Relaxed structures from a DFT study of hexafluoroacetylacetone (enol) adsorbed on chlorinated rutile TiO2(110), with 2.6 terminal Cl and 2.6 bridging Cl per nm²

They can include metastable forms and reference structures, such as a clean host or a free molecule. Learned potentials proposed many of the starting structures, and made any amorphous part.

A slab (C5Cl6F6H14O77Ti36), relaxed in r2SCAN+rVV10 with the first 54 atoms held:
144
Lattice="10.9719 0 0 3.3121 10.4601 0 0 0 32" pbc="T T F"
H 0.694 0.504 5
H 3.074 2.247 5
H 5.455 3.991 5
H 7.835 5.734 5
H 10.216 7.477 5
H 12.597 9.221 5
H 6.2 1.511 5.433
O 2.484 1.582 5.391
O 4.865 3.325 5.391
H 8.581 3.255 5.433
H 10.962 4.998 5.433
O 7.245 5.068 5.391
H 2.371 6.741 5.433
O 9.626 6.812 5.391
H 4.751 8.485 5.433
O 12.007 8.555 5.391
H 7.132 10.228 5.433
O 3.415 10.299 5.391
O 6.676 0.872 6.001
O 9.057 2.615 6.001
O 11.438 4.358 6.001
O 2.846 6.102 6.001
O 5.227 7.845 6.001
O 7.608 9.588 6.001
Ti 0 0 7.27
Ti 5.486 0 7.27
O 9.032 0.152 7.27
O 4.321 1.591 7.27
Ti 2.381 1.743 7.27
Ti 7.867 1.743 7.27
O 11.413 1.895 7.27
O 6.701 3.335 7.27
Ti 4.761 3.487 7.27
Ti 10.247 3.487 7.27
O 2.821 3.639 7.27
O 9.082 5.078 7.27
Ti 1.656 5.23 7.27
Ti 7.142 5.23 7.27
O 5.202 5.382 7.27
O 11.463 6.821 7.27
Ti 4.037 6.973 7.27
Ti 9.523 6.973 7.27
O 7.583 7.125 7.27
O 2.871 8.565 7.27
Ti 6.417 8.717 7.27
Ti 11.903 8.717 7.27
O 9.963 8.869 7.27
O 5.252 10.308 7.27
O 6.676 0.872 8.538
O 9.057 2.615 8.538
O 11.438 4.358 8.538
O 2.846 6.102 8.538
O 5.227 7.845 8.538
O 7.608 9.588 8.538
O 2.415 1.742 9.297
O 4.765 3.456 9.29
O 7.166 5.219 9.27
O 9.562 6.978 9.293
O 11.908 8.704 9.298
O 3.333 10.45 9.277
Ti 5.905 4.305 10.449
Ti 8.371 6.121 10.441
Ti 13.103 9.568 10.414
O 8.626 0.71 10.535
Ti 1.282 0.915 10.483
O 10.997 2.45 10.525
Ti 9.074 2.617 10.546
O 7.138 2.752 10.541
O 2.419 4.202 10.53
O 9.505 4.491 10.539
O 4.803 5.946 10.518
Ti 2.862 6.092 10.543
O 11.893 6.246 10.539
O 7.183 7.688 10.523
O 3.301 7.99 10.535
O 9.567 9.438 10.549
Ti 7.615 9.584 10.525
O 5.689 9.731 10.54
Ti 6.693 0.853 10.572
O 4.763 1.008 10.567
Ti 11.463 4.346 10.582
Ti 5.237 7.833 10.644
Ti 3.592 2.613 10.722
Ti 10.716 7.812 10.652
O 2.382 1.721 11.84
O 4.8 3.499 11.829
O 7.166 5.219 11.759
O 9.519 6.97 11.828
O 3.313 10.458 11.785
O 11.933 8.71 11.857
O 11.468 4.344 12.485
O 2.861 6.084 12.484
O 5.235 7.838 12.536
O 7.617 9.566 12.507
O 6.707 0.875 12.575
O 9.071 2.583 12.559
Ti 7.16 5.223 13.523
Ti 3.332 10.447 13.562
Ti 7.893 1.746 13.678
O 9.048 0.139 13.846
O 11.419 1.865 13.834
O 6.745 3.34 13.822
Ti 10.403 3.563 13.841
O 9.081 5.072 13.794
O 5.258 5.394 13.779
O 11.445 6.816 13.825
Ti 3.949 6.884 13.782
O 7.561 7.081 13.802
O 2.907 8.576 13.799
Ti 6.485 8.733 13.802
Ti 11.916 8.709 13.76
O 10.007 8.863 13.839
O 5.229 10.278 13.82
O 4.355 1.598 13.866
O 2.865 3.598 13.851
Ti 1.709 5.205 13.927
Ti 9.541 6.947 13.902
Ti 8.7 10.392 13.888
Ti 2.389 1.719 14.03
Ti 4.799 3.499 14.009
O 11.479 4.364 15.011
O 2.858 6.101 15
O 7.59 9.554 14.995
Cl 9.076 2.709 15.627
Cl 6.686 0.786 15.654
Cl 5.235 7.812 15.665
F 10.786 0.012 15.941
O 12.176 8.461 15.906
Cl 2.347 1.65 16.24
Cl 4.923 3.722 16.223
Cl 9.359 6.983 16.203
H 11.232 6.383 16.806
C 12.975 8.561 16.856
C 13.605 9.95 17.103
O 11.795 5.78 17.362
F 9.352 0.316 17.546
C 13.356 7.574 17.779
C 12.836 6.31 17.901
F 3.636 9.942 17.97
H 3.209 7.809 18.433
F 2.433 4.089 18.457
C 2.513 5.338 18.892
F 3.794 5.642 19.107
F 1.862 5.423 20.066

A slab (C5Cl6F6H14O77Ti36), relaxed in r2SCAN+rVV10 with the first 54 atoms held:
144
Lattice="10.9719 0 0 3.3121 10.4601 0 0 0 32" pbc="T T F"
H 0.694 0.504 5
H 3.074 2.247 5
H 5.455 3.991 5
H 7.835 5.734 5
H 10.216 7.477 5
H 12.597 9.221 5
H 6.2 1.511 5.433
O 2.484 1.582 5.391
O 4.865 3.325 5.391
H 8.581 3.255 5.433
H 10.962 4.998 5.433
O 7.245 5.068 5.391
H 2.371 6.741 5.433
O 9.626 6.812 5.391
H 4.751 8.485 5.433
O 12.007 8.555 5.391
H 7.132 10.228 5.433
O 3.415 10.299 5.391
O 6.676 0.872 6.001
O 9.057 2.615 6.001
O 11.438 4.358 6.001
O 2.846 6.102 6.001
O 5.227 7.845 6.001
O 7.608 9.588 6.001
Ti 0 0 7.27
Ti 5.486 0 7.27
O 9.032 0.152 7.27
O 4.321 1.591 7.27
Ti 2.381 1.743 7.27
Ti 7.867 1.743 7.27
O 11.413 1.895 7.27
O 6.701 3.335 7.27
Ti 4.761 3.487 7.27
Ti 10.247 3.487 7.27
O 2.821 3.639 7.27
O 9.082 5.078 7.27
Ti 1.656 5.23 7.27
Ti 7.142 5.23 7.27
O 5.202 5.382 7.27
O 11.463 6.821 7.27
Ti 4.037 6.973 7.27
Ti 9.523 6.973 7.27
O 7.583 7.125 7.27
O 2.871 8.565 7.27
Ti 6.417 8.717 7.27
Ti 11.903 8.717 7.27
O 9.963 8.869 7.27
O 5.252 10.308 7.27
O 6.676 0.872 8.538
O 9.057 2.615 8.538
O 11.438 4.358 8.538
O 2.846 6.102 8.538
O 5.227 7.845 8.538
O 7.608 9.588 8.538
O 2.415 1.741 9.297
O 4.765 3.456 9.29
O 7.166 5.219 9.27
O 9.562 6.978 9.293
O 11.908 8.703 9.298
O 3.333 10.45 9.277
Ti 5.906 4.305 10.449
Ti 8.371 6.121 10.441
Ti 13.103 9.568 10.414
O 8.627 0.71 10.535
Ti 1.282 0.914 10.484
O 10.997 2.45 10.525
Ti 9.075 2.616 10.546
O 7.138 2.752 10.541
O 2.419 4.201 10.53
O 9.505 4.491 10.539
O 4.803 5.946 10.518
Ti 2.862 6.091 10.543
O 11.893 6.246 10.539
O 7.183 7.688 10.524
O 3.301 7.99 10.535
O 9.567 9.438 10.549
Ti 7.616 9.583 10.525
O 5.69 9.731 10.54
Ti 6.692 0.854 10.572
O 4.763 1.008 10.567
Ti 11.463 4.346 10.582
Ti 5.237 7.833 10.643
Ti 3.592 2.613 10.722
Ti 10.716 7.812 10.652
O 2.382 1.721 11.841
O 4.8 3.499 11.83
O 7.167 5.218 11.759
O 9.519 6.97 11.828
O 3.312 10.458 11.785
O 11.933 8.71 11.857
O 11.469 4.344 12.485
O 2.861 6.083 12.483
O 5.236 7.839 12.536
O 7.617 9.566 12.507
O 6.707 0.875 12.576
O 9.071 2.582 12.559
Ti 7.161 5.222 13.523
Ti 3.332 10.448 13.562
Ti 7.894 1.745 13.678
O 9.049 0.139 13.847
O 11.419 1.865 13.834
O 6.746 3.34 13.823
Ti 10.402 3.565 13.84
O 9.082 5.072 13.794
O 5.258 5.394 13.778
O 11.445 6.815 13.826
Ti 3.951 6.882 13.781
O 7.561 7.081 13.801
O 2.907 8.575 13.799
Ti 6.484 8.734 13.802
Ti 11.919 8.705 13.76
O 10.007 8.863 13.84
O 5.229 10.278 13.82
O 4.356 1.598 13.867
O 2.865 3.598 13.851
Ti 1.71 5.204 13.927
Ti 9.54 6.95 13.903
Ti 8.701 10.391 13.888
Ti 2.388 1.72 14.03
Ti 4.8 3.498 14.009
O 11.479 4.364 15.01
O 2.859 6.101 15
O 7.59 9.554 14.996
Cl 9.077 2.709 15.627
Cl 6.686 0.786 15.654
Cl 5.235 7.811 15.665
F 10.789 0.01 15.939
O 12.177 8.457 15.906
Cl 2.347 1.65 16.241
Cl 4.923 3.724 16.223
Cl 9.357 6.98 16.203
H 11.239 6.387 16.801
C 12.979 8.559 16.855
C 13.606 9.949 17.101
O 11.799 5.782 17.357
F 9.351 0.315 17.541
C 13.362 7.572 17.779
C 12.84 6.309 17.899
F 3.636 9.944 17.97
H 3.213 7.808 18.434
F 2.427 4.085 18.457
C 2.512 5.334 18.891
F 3.794 5.634 19.107
F 1.86 5.423 20.064

A slab (C5Cl6F6H14O77Ti36), relaxed in r2SCAN+rVV10 with the first 54 atoms held:
144
Lattice="10.9719 0 0 3.3121 10.4601 0 0 0 32" pbc="T T F"
H 0.694 0.504 5
H 3.074 2.247 5
H 5.455 3.991 5
H 7.835 5.734 5
H 10.216 7.477 5
H 12.597 9.221 5
H 6.2 1.511 5.433
O 2.484 1.582 5.391
O 4.865 3.325 5.391
H 8.581 3.255 5.433
H 10.962 4.998 5.433
O 7.245 5.068 5.391
H 2.371 6.741 5.433
O 9.626 6.812 5.391
H 4.751 8.485 5.433
O 12.007 8.555 5.391
H 7.132 10.228 5.433
O 3.415 10.299 5.391
O 6.676 0.872 6.001
O 9.057 2.615 6.001
O 11.438 4.358 6.001
O 2.846 6.102 6.001
O 5.227 7.845 6.001
O 7.608 9.588 6.001
Ti 0 0 7.27
Ti 5.486 0 7.27
O 9.032 0.152 7.27
O 4.321 1.591 7.27
Ti 2.381 1.743 7.27
Ti 7.867 1.743 7.27
O 11.413 1.895 7.27
O 6.701 3.335 7.27
Ti 4.761 3.487 7.27
Ti 10.247 3.487 7.27
O 2.821 3.639 7.27
O 9.082 5.078 7.27
Ti 1.656 5.23 7.27
Ti 7.142 5.23 7.27
O 5.202 5.382 7.27
O 11.463 6.821 7.27
Ti 4.037 6.973 7.27
Ti 9.523 6.973 7.27
O 7.583 7.125 7.27
O 2.871 8.565 7.27
Ti 6.417 8.717 7.27
Ti 11.903 8.717 7.27
O 9.963 8.869 7.27
O 5.252 10.308 7.27
O 6.676 0.872 8.538
O 9.057 2.615 8.538
O 11.438 4.358 8.538
O 2.846 6.102 8.538
O 5.227 7.845 8.538
O 7.608 9.588 8.538
O 2.398 1.734 9.311
O 4.762 3.453 9.284
O 7.166 5.221 9.269
O 9.555 6.974 9.282
O 11.919 8.712 9.295
O 3.342 10.458 9.288
Ti 13.137 9.596 10.436
O 8.628 0.711 10.532
Ti 1.272 0.911 10.535
O 10.998 2.453 10.541
Ti 9.07 2.624 10.545
O 7.138 2.754 10.539
O 2.416 4.2 10.534
Ti 5.9 4.3 10.452
O 9.504 4.493 10.538
O 4.801 5.945 10.518
Ti 8.354 6.118 10.453
O 11.894 6.248 10.528
O 7.183 7.686 10.524
O 3.299 7.989 10.535
O 9.567 9.436 10.537
Ti 7.612 9.589 10.524
O 5.688 9.729 10.546
Ti 6.697 0.848 10.571
O 4.763 1.007 10.56
Ti 11.462 4.345 10.591
Ti 2.864 6.091 10.551
Ti 5.233 7.835 10.647
Ti 10.716 7.806 10.566
Ti 3.59 2.609 10.698
O 4.795 3.503 11.816
O 7.165 5.218 11.754
O 9.533 6.972 11.812
O 11.928 8.707 11.826
O 14.271 10.448 11.838
O 2.397 1.717 11.853
O 11.468 4.361 12.494
O 2.856 6.088 12.491
O 5.224 7.843 12.535
O 7.615 9.566 12.497
O 6.708 0.871 12.562
O 9.076 2.579 12.558
Ti 7.155 5.224 13.524
Ti 11.916 8.711 13.647
Ti 0.011 0.002 13.686
Ti 7.891 1.75 13.669
O 9.018 0.13 13.844
O 4.382 1.606 13.826
O 11.443 1.887 13.829
O 6.744 3.341 13.801
Ti 10.414 3.558 13.847
O 9.079 5.072 13.783
O 5.259 5.397 13.765
O 11.457 6.829 13.839
Ti 3.942 6.894 13.793
Ti 9.537 6.939 13.842
O 7.564 7.082 13.779
O 2.872 8.563 13.846
Ti 6.482 8.736 13.8
O 10.002 8.861 13.826
O 5.219 10.267 13.826
O 2.867 3.599 13.859
Ti 8.71 10.383 13.873
Ti 2.424 1.719 13.998
Ti 4.802 3.507 14.004
Ti 1.705 5.214 13.953
O 11.478 4.357 15.024
O 2.87 6.101 15.013
O 7.592 9.558 14.984
Cl 9.037 2.724 15.612
Cl 6.679 0.782 15.652
Cl 5.276 7.786 15.656
O 10.773 0.119 15.863
O 11.94 8.37 16.102
Cl 2.527 1.571 16.201
Cl 4.956 3.735 16.212
Cl 9.373 6.977 16.176
H 11.071 7.851 16.192
C 14.043 10.223 17.029
C 12.752 8.117 17.128
F 12.083 5.848 17.262
C 13.75 8.917 17.546
F 11.059 2.043 17.739
C 12.385 6.913 17.997
C 10.955 0.802 18.169
H 3.255 8.649 18.479
F 11.31 7.223 18.744
F 2.409 6.59 18.822
F 1.086 0.472 18.858
F 9.909 0.735 19.013
